Relaxed structures from a DFT study of Cl substituting for Al at the Σ5 (310)[001] symmetric tilt grain boundary in CsCl-type RuAl

They can include metastable forms and reference structures, such as a clean host or a free molecule. Learned potentials proposed many of the starting structures, and made any amorphous part.

A bicrystal and its third vector (78 Al and 78 Ru atoms), relaxed in r2SCAN:
156
Lattice="8.9491 0 0 0 9.4332 0 0 0 25.0352" pbc="T T T"
Ru 1.492 8.68 0.612
Ru 4.475 8.68 0.612
Ru 7.458 8.68 0.612
Al 0 4.096 0.859
Al 2.983 4.096 0.859
Al 5.966 4.096 0.859
Ru 1.492 5.922 1.695
Ru 4.475 5.922 1.695
Ru 7.458 5.922 1.695
Al 0 0.98 1.961
Al 2.983 0.98 1.961
Al 5.966 0.98 1.961
Ru 1.492 2.959 2.536
Ru 4.475 2.959 2.536
Ru 7.458 2.959 2.536
Al 0 7.751 2.632
Al 2.983 7.751 2.632
Al 5.966 7.751 2.632
Al 0 4.802 3.625
Al 2.983 4.802 3.625
Al 5.966 4.802 3.625
Ru 1.492 0.103 3.685
Ru 4.475 0.103 3.685
Ru 7.458 0.103 3.685
Al 0 2.034 4.536
Al 2.983 2.034 4.536
Al 5.966 2.034 4.536
Ru 1.492 6.712 4.484
Ru 4.475 6.712 4.484
Ru 7.458 6.712 4.484
Ru 1.492 3.873 5.494
Ru 4.475 3.873 5.494
Ru 7.458 3.873 5.494
Al 0 8.549 5.549
Al 2.983 8.549 5.549
Al 5.966 8.549 5.549
Ru 1.492 1.042 6.426
Ru 4.475 1.042 6.426
Ru 7.458 1.042 6.426
Al 0 5.797 6.372
Al 2.983 5.797 6.372
Al 5.966 5.797 6.372
Al 0 2.888 7.395
Al 2.983 2.888 7.395
Al 5.966 2.888 7.395
Ru 1.492 7.627 7.413
Ru 4.475 7.627 7.413
Ru 7.458 7.627 7.413
Ru 1.492 4.825 8.243
Ru 4.475 4.825 8.243
Ru 7.458 4.825 8.243
Al 0 0.124 8.3
Al 2.983 0.124 8.3
Al 5.966 0.124 8.3
Al 0 6.608 9.3
Al 2.983 6.608 9.3
Al 5.966 6.608 9.3
Ru 1.492 1.989 9.361
Ru 4.475 1.989 9.361
Ru 7.458 1.989 9.361
Al 0 3.951 10.016
Al 2.983 3.951 10.016
Al 5.966 3.951 10.016
Ru 1.492 8.483 10.182
Ru 4.475 8.483 10.182
Ru 7.458 8.483 10.182
Al 0 0.802 11.012
Al 2.983 0.802 11.012
Al 5.966 0.802 11.012
Ru 1.492 5.62 11.35
Ru 4.475 5.62 11.35
Ru 7.458 5.62 11.35
Al 0 7.652 11.957
Al 2.983 7.652 11.957
Al 5.966 7.652 11.957
Ru 0 2.895 12.214
Ru 2.983 2.895 12.214
Ru 5.966 2.895 12.214
Ru 1.492 0.753 13.13
Ru 4.475 0.753 13.13
Ru 7.458 0.753 13.13
Al 0 5.337 13.376
Al 2.983 5.337 13.376
Al 5.966 5.337 13.376
Ru 1.492 3.511 14.213
Ru 4.475 3.511 14.213
Ru 7.458 3.511 14.213
Al 0 8.453 14.478
Al 2.983 8.453 14.478
Al 5.966 8.453 14.478
Al 0 1.682 15.15
Al 2.983 1.682 15.15
Al 5.966 1.682 15.15
Ru 1.492 6.474 15.054
Ru 4.475 6.474 15.054
Ru 7.458 6.474 15.054
Al 0 4.631 16.142
Al 2.983 4.631 16.142
Al 5.966 4.631 16.142
Ru 1.492 9.331 16.203
Ru 4.475 9.331 16.203
Ru 7.458 9.331 16.203
Ru 1.492 2.721 17.001
Ru 4.475 2.721 17.001
Ru 7.458 2.721 17.001
Al 0 7.4 17.054
Al 2.983 7.4 17.054
Al 5.966 7.4 17.054
Ru 1.492 5.561 18.012
Ru 4.475 5.561 18.012
Ru 7.458 5.561 18.012
Al 0 0.884 18.066
Al 2.983 0.884 18.066
Al 5.966 0.884 18.066
Al 0 3.636 18.89
Al 2.983 3.636 18.89
Al 5.966 3.636 18.89
Ru 1.492 8.391 18.943
Ru 4.475 8.391 18.943
Ru 7.458 8.391 18.943
Ru 1.492 1.806 19.931
Ru 4.475 1.806 19.931
Ru 7.458 1.806 19.931
Al 0 6.545 19.913
Al 2.983 6.545 19.913
Al 5.966 6.545 19.913
Ru 1.492 4.608 20.76
Ru 4.475 4.608 20.76
Ru 7.458 4.608 20.76
Al 0 9.31 20.817
Al 2.983 9.31 20.817
Al 5.966 9.31 20.817
Al 0 2.825 21.818
Al 2.983 2.825 21.818
Al 5.966 2.825 21.818
Ru 1.492 7.445 21.878
Ru 4.475 7.445 21.878
Ru 7.458 7.445 21.878
Al 0 5.482 22.533
Al 2.983 5.482 22.533
Al 5.966 5.482 22.533
Ru 1.492 0.95 22.7
Ru 4.475 0.95 22.7
Ru 7.458 0.95 22.7
Al 0 8.631 23.529
Al 2.983 8.631 23.529
Al 5.966 8.631 23.529
Ru 1.492 3.813 23.867
Ru 4.475 3.813 23.867
Ru 7.458 3.813 23.867
Al 0 1.782 24.474
Al 2.983 1.782 24.474
Al 5.966 1.782 24.474
Ru 0 6.538 24.732
Ru 2.983 6.538 24.732
Ru 5.966 6.538 24.732

A bicrystal and its third vector (RuAl), relaxed in r2SCAN:
{"group": "Pmc2_1", "cell": {"a": 2.983, "b": 9.433, "c": 25.036}, "sites": [["Al", "2a", 0, 0.0129, 0.3316], ["Al", "2a", 0, 0.0852, 0.4398], ["Al", "2a", 0, 0.0934, 0.7216], ["Al", "2a", 0, 0.1039, 0.0783], ["Al", "2a", 0, 0.1784, 0.6052], ["Al", "2a", 0, 0.1888, 0.9776], ["Al", "2a", 0, 0.2154, 0.1812], ["Al", "2a", 0, 0.2993, 0.8715], ["Al", "2a", 0, 0.3063, 0.2954], ["Al", "2a", 0, 0.3857, 0.7545], ["Al", "2a", 0, 0.4189, 0.4], ["Al", "2a", 0, 0.4341, 0.0343], ["Al", "2a", 0, 0.4907, 0.6448], ["Ru", "2a", 0, 0.3071, 0.4878], ["Ru", "2b", 0.5, 0.0109, 0.1472], ["Ru", "2b", 0.5, 0.0798, 0.5244], ["Ru", "2b", 0.5, 0.1006, 0.9068], ["Ru", "2b", 0.5, 0.1106, 0.2567], ["Ru", "2b", 0.5, 0.1915, 0.796], ["Ru", "2b", 0.5, 0.2108, 0.3739], ["Ru", "2b", 0.5, 0.2883, 0.6792], ["Ru", "2b", 0.5, 0.3138, 0.1013], ["Ru", "2b", 0.5, 0.3724, 0.5677], ["Ru", "2b", 0.5, 0.4042, 0.9534], ["Ru", "2b", 0.5, 0.4103, 0.2194], ["Ru", "2b", 0.5, 0.4882, 0.8292]]}
